Relaxed structures: Pnma Nd2S3(101) on Fm-3m K2Te(110)

2 cells of Nd2S3(101) on 3 of K2Te(110), with [010] along [001]; the film is strained by +0.5% and −0.4% in the plane and +0.0% along its normal. The learned potential PET-MAD placed the film on the substrate, for up to three pairs of terminations. DFT then relaxed up to 6 Å on each side of the interface, with the rest of the substrate held and the rest of the film rigid, and the same atoms of each slab alone.

The interface (42 K, 64 Nd, 96 S and 21 Te atoms), relaxed in r2SCAN+rVV10:
223
Lattice="0 8.1311 0 -17.2487 0 0 0 0 60.48" pbc="T T F"
K -14.379 1.867 7.015
K -8.63 1.867 7.015
K -2.88 1.867 7.015
K -14.378 6.262 7.011
K -8.629 6.262 7.011
K -2.879 6.262 7.011
Te -11.505 8.13 7.081
Te -5.755 8.13 7.081
Te -0.005 8.13 7.081
K -11.502 2.044 9.847
K -5.752 2.044 9.847
K -0.003 2.044 9.847
Te -14.38 4.066 9.752
Te -8.63 4.066 9.752
Te -2.881 4.066 9.752
K -11.502 6.087 9.849
K -5.753 6.087 9.849
K -0.003 6.087 9.849
Te -11.499 0 12.675
Te -5.75 0 12.675
Te 0 0 12.675
K -14.374 2.033 12.675
K -8.624 2.033 12.675
K -2.875 2.033 12.675
K -14.374 6.098 12.675
K -8.624 6.098 12.675
K -2.875 6.098 12.675
K -11.499 2.033 15.55
K -5.75 2.033 15.55
K 0 2.033 15.55
Te -14.374 4.066 15.55
Te -8.624 4.066 15.55
Te -2.875 4.066 15.55
K -11.499 6.098 15.55
K -5.75 6.098 15.55
K 0 6.098 15.55
Te -11.499 0 18.424
Te -5.75 0 18.424
Te 0 0 18.424
K -14.374 2.033 18.424
K -8.624 2.033 18.424
K -2.875 2.033 18.424
K -14.374 6.098 18.424
K -8.624 6.098 18.424
K -2.875 6.098 18.424
K -0.179 2.171 20.981
K -11.496 5.88 21.092
K -0.27 6.073 21.095
Te -2.998 4.06 21.179
K -11.497 2.066 21.274
Te -14.441 4.057 21.279
K -5.657 2 21.423
Te -8.53 4.09 21.589
K -5.5 6.254 21.637
Te -0.597 0.12 23.561
Te -12.178 7.853 23.656
K -15.089 1.808 23.793
K -15.449 5.992 24.012
K -2.653 2.676 24.303
K -8.386 2.08 24.556
K -8.439 6.128 24.661
Te -5.256 0.308 24.788
Nd -12.411 5.755 26.127
Nd -12.389 1.541 26.217
S -14.463 3.632 26.415
S -10.592 3.655 26.372
K -2.036 7.482 26.378
S -14.543 7.654 26.628
S -10.539 7.664 26.844
S -7.424 3.577 27.274
S -7.521 7.556 27.547
Nd -5.519 1.457 27.774
Nd -5.558 5.595 28.021
Nd -15.427 1.541 28.423
Nd -9.281 1.48 28.544
S -0.861 1.492 28.514
Nd -15.363 5.607 28.48
Nd -9.352 5.596 28.509
S -0.811 5.586 28.526
S -3.914 3.519 28.764
S -3.905 7.614 28.888
S -12.407 1.549 28.994
S -12.409 5.589 28.964
S -15.476 3.548 30.327
S -15.471 7.657 30.332
S -6.87 1.516 30.381
Nd -1.313 3.543 30.38
S -6.865 5.564 30.431
Nd -1.286 7.611 30.447
S -9.737 3.555 30.453
S -9.742 7.61 30.497
Nd -12.561 3.564 30.941
Nd -12.562 7.628 30.941
Nd -5.154 3.524 31.486
Nd -5.154 7.627 31.505
S -3.169 1.516 31.623
S -3.179 5.567 31.616
S -13.702 1.525 32.55
Nd -9.026 1.525 32.55
S -0.175 1.519 32.46
S -13.702 5.591 32.55
Nd -9.026 5.591 32.55
S -0.175 5.584 32.46
Nd -15.675 3.554 33.363
S -11.002 3.551 33.36
Nd -15.675 7.62 33.363
S -11.002 7.617 33.36
S -7.279 3.562 33.451
S -7.279 7.627 33.451
S -4.258 3.551 34.259
S -4.258 7.616 34.259
Nd -2.246 1.501 34.443
Nd -2.246 5.566 34.443
Nd -12.121 1.521 35.04
Nd -12.121 5.587 35.04
Nd -6.128 1.52 35.307
Nd -6.128 5.585 35.307
S -14.968 1.532 35.42
S -14.968 5.597 35.42
S -0.599 3.526 35.528
S -0.599 7.592 35.528
S -9.173 1.515 35.659
S -9.173 5.581 35.659
S -12.316 3.565 37
S -12.316 7.63 37
S -3.64 1.549 37.129
S -3.64 5.615 37.129
S -6.519 3.548 37.236
S -6.519 7.613 37.236
Nd -15.357 3.559 37.352
Nd -15.357 7.624 37.352
Nd -9.364 3.551 37.619
Nd -9.364 7.617 37.619
Nd -1.992 3.573 38.212
Nd -1.992 7.638 38.212
S -17.228 1.523 38.396
S -17.228 5.589 38.396
S -14.207 1.519 39.206
S -14.207 5.584 39.206
S -10.486 1.525 39.295
Nd -5.81 1.525 39.295
S -10.486 5.591 39.295
Nd -5.81 5.591 39.295
Nd -12.459 3.554 40.108
S -7.786 3.551 40.106
Nd -12.459 7.62 40.108
S -7.786 7.617 40.106
S -4.063 3.562 40.197
S -4.063 7.627 40.197
S -1.042 3.551 41.004
S -1.042 7.616 41.004
Nd -16.279 1.501 41.188
Nd -16.279 5.566 41.188
Nd -8.905 1.521 41.785
Nd -8.905 5.587 41.785
Nd -2.912 1.52 42.052
Nd -2.912 5.585 42.052
S -11.752 1.532 42.165
S -11.752 5.597 42.165
S -14.632 3.526 42.273
S -14.632 7.592 42.273
S -5.957 1.515 42.405
S -5.957 5.581 42.405
S -9.1 3.565 43.745
S -9.1 7.63 43.745
S -0.424 1.549 43.875
S -0.424 5.615 43.875
S -3.303 3.548 43.982
S -3.303 7.613 43.982
Nd -12.141 3.559 44.098
Nd -12.141 7.624 44.098
Nd -6.148 3.551 44.364
Nd -6.148 7.617 44.364
Nd -16.024 3.573 44.957
Nd -16.024 7.638 44.957
S -14.012 1.523 45.142
S -14.012 5.589 45.142
S -10.991 1.519 45.951
S -7.27 1.525 46.041
Nd -2.594 1.525 46.041
S -10.991 5.584 45.951
S -7.27 5.591 46.041
Nd -2.594 5.591 46.041
Nd -9.243 3.554 46.854
S -4.569 3.551 46.851
S -0.847 3.562 46.942
Nd -9.243 7.62 46.854
S -4.569 7.617 46.851
S -0.847 7.627 46.942
S -15.108 3.553 47.8
S -15.108 7.618 47.8
Nd -13.123 1.518 47.925
Nd -13.123 5.583 47.925
Nd -5.69 1.519 48.555
Nd -5.69 5.585 48.555
Nd -16.984 1.522 49.064
S -8.523 1.519 49.08
S -11.411 3.549 49.081
Nd -16.984 5.588 49.064
S -8.523 5.585 49.08
S -11.411 7.615 49.081
S -2.792 1.524 49.221
S -2.792 5.59 49.221
S -14.377 1.517 50.609
S -5.82 3.554 50.587
S -14.377 5.583 50.609
S -5.82 7.62 50.587
S -0.1 3.555 50.969
S -0.1 7.621 50.969
Nd -8.969 3.552 51.122
Nd -8.969 7.618 51.122
Nd -2.762 3.553 51.173
Nd -2.762 7.619 51.173
Nd -12.782 3.549 51.533
Nd -12.782 7.614 51.533
S -10.883 1.518 52.202
S -10.883 5.583 52.202
S -7.685 1.526 53.097
S -3.745 1.525 53.145
S -7.685 5.592 53.097
S -3.745 5.59 53.145
Nd -5.785 3.56 53.367
Nd -5.785 7.625 53.367

The strained slab of Pnma Nd2S3(101) alone (64 Nd and 96 S atoms), relaxed in r2SCAN+rVV10:
160
Lattice="0 8.1311 0 -17.2487 0 0 0 0 40.96" pbc="T T F"
Nd -12.557 1.529 7.079
Nd -12.557 5.594 7.079
S -14.558 3.561 7.264
S -10.69 3.561 7.276
S -14.558 7.626 7.264
S -10.69 7.627 7.276
S -7.454 3.559 8.159
S -7.454 7.624 8.159
Nd -5.598 1.526 8.867
Nd -5.598 5.591 8.867
Nd -9.36 1.527 9.141
Nd -9.36 5.592 9.141
Nd -15.538 1.526 9.185
Nd -15.538 5.592 9.185
S -0.933 1.524 9.326
S -0.933 5.59 9.326
S -3.951 3.558 9.656
S -3.951 7.624 9.656
S -12.471 1.528 9.761
S -12.471 5.594 9.761
S -15.509 3.559 11.071
S -15.509 7.624 11.071
S -6.921 1.526 11.233
S -9.791 3.561 11.166
Nd -1.341 3.557 11.181
S -6.921 5.592 11.233
S -9.791 7.627 11.166
Nd -1.341 7.623 11.181
Nd -12.61 3.561 11.714
Nd -12.61 7.627 11.714
Nd -5.179 3.558 12.315
Nd -5.179 7.624 12.315
S -3.223 1.524 12.425
S -3.223 5.589 12.425
S -0.221 1.522 13.237
S -0.221 5.588 13.237
S -13.748 1.529 13.326
Nd -9.072 1.529 13.326
S -13.748 5.595 13.326
Nd -9.072 5.595 13.326
Nd -15.722 3.558 14.139
S -11.048 3.555 14.137
Nd -15.722 7.624 14.139
S -11.048 7.62 14.137
S -7.326 3.565 14.228
S -7.326 7.631 14.228
S -4.304 3.554 15.035
S -4.304 7.62 15.035
Nd -2.292 1.504 15.219
Nd -2.292 5.57 15.219
Nd -12.168 1.525 15.816
Nd -12.168 5.591 15.816
Nd -6.175 1.523 16.083
Nd -6.175 5.589 16.083
S -15.014 1.535 16.196
S -15.014 5.601 16.196
S -0.645 3.53 16.304
S -0.645 7.595 16.304
S -9.219 1.519 16.436
S -9.219 5.584 16.436
S -12.363 3.568 17.776
S -12.363 7.634 17.776
S -3.686 1.553 17.906
S -3.686 5.619 17.906
S -6.566 3.551 18.012
S -6.566 7.617 18.012
Nd -15.403 3.563 18.129
Nd -15.403 7.628 18.129
Nd -9.411 3.555 18.395
Nd -9.411 7.62 18.395
Nd -2.038 3.576 18.988
Nd -2.038 7.642 18.988
S -0.026 1.527 19.172
S -0.026 5.592 19.172
S -14.254 1.522 19.982
S -14.254 5.588 19.982
S -10.532 1.529 20.071
Nd -5.856 1.529 20.071
S -10.532 5.595 20.071
Nd -5.856 5.595 20.071
Nd -12.505 3.558 20.885
S -7.832 3.555 20.882
Nd -12.505 7.624 20.885
S -7.832 7.62 20.882
S -4.109 3.565 20.973
S -4.109 7.631 20.973
S -1.088 3.554 21.78
S -1.088 7.62 21.78
Nd -16.325 1.504 21.965
Nd -16.325 5.57 21.965
Nd -8.952 1.525 22.561
Nd -8.952 5.591 22.561
Nd -2.958 1.523 22.828
Nd -2.958 5.589 22.828
S -11.798 1.535 22.941
S -11.798 5.601 22.941
S -14.678 3.53 23.049
S -14.678 7.595 23.049
S -6.003 1.519 23.181
S -6.003 5.584 23.181
S -9.146 3.568 24.521
S -9.146 7.634 24.521
S -0.47 1.553 24.651
S -0.47 5.619 24.651
S -3.349 3.551 24.758
S -3.349 7.617 24.758
Nd -12.187 3.563 24.874
Nd -12.187 7.628 24.874
Nd -6.194 3.555 25.141
Nd -6.194 7.62 25.141
Nd -16.071 3.576 25.733
Nd -16.071 7.642 25.733
S -14.058 1.527 25.918
S -14.058 5.592 25.918
S -11.038 1.522 26.727
S -11.038 5.588 26.727
S -7.316 1.529 26.817
Nd -2.64 1.529 26.817
S -7.316 5.595 26.817
Nd -2.64 5.595 26.817
Nd -9.289 3.558 27.63
S -4.616 3.555 27.628
Nd -9.289 7.624 27.63
S -4.616 7.62 27.628
S -0.893 3.565 27.718
S -0.893 7.631 27.718
S -15.154 3.557 28.577
S -15.154 7.622 28.577
Nd -13.169 1.522 28.701
Nd -13.169 5.587 28.701
Nd -5.736 1.523 29.331
Nd -5.736 5.588 29.331
Nd -17.03 1.526 29.841
Nd -17.03 5.591 29.841
S -8.57 1.523 29.856
S -11.457 3.553 29.857
S -8.57 5.589 29.856
S -11.457 7.618 29.857
S -2.838 1.528 29.997
S -2.838 5.593 29.997
S -14.423 1.521 31.385
S -5.866 3.558 31.363
S -14.423 5.586 31.385
S -5.866 7.623 31.363
S -0.146 3.559 31.746
S -0.146 7.624 31.746
Nd -9.015 3.556 31.898
Nd -2.808 3.557 31.95
Nd -9.015 7.621 31.898
Nd -2.808 7.622 31.95
Nd -12.829 3.552 32.309
Nd -12.829 7.618 32.309
S -10.929 1.521 32.978
S -10.929 5.587 32.978
S -7.731 1.53 33.873
S -3.792 1.528 33.921
S -7.731 5.596 33.873
S -3.792 5.594 33.921
Nd -5.831 3.563 34.143
Nd -5.831 7.629 34.143
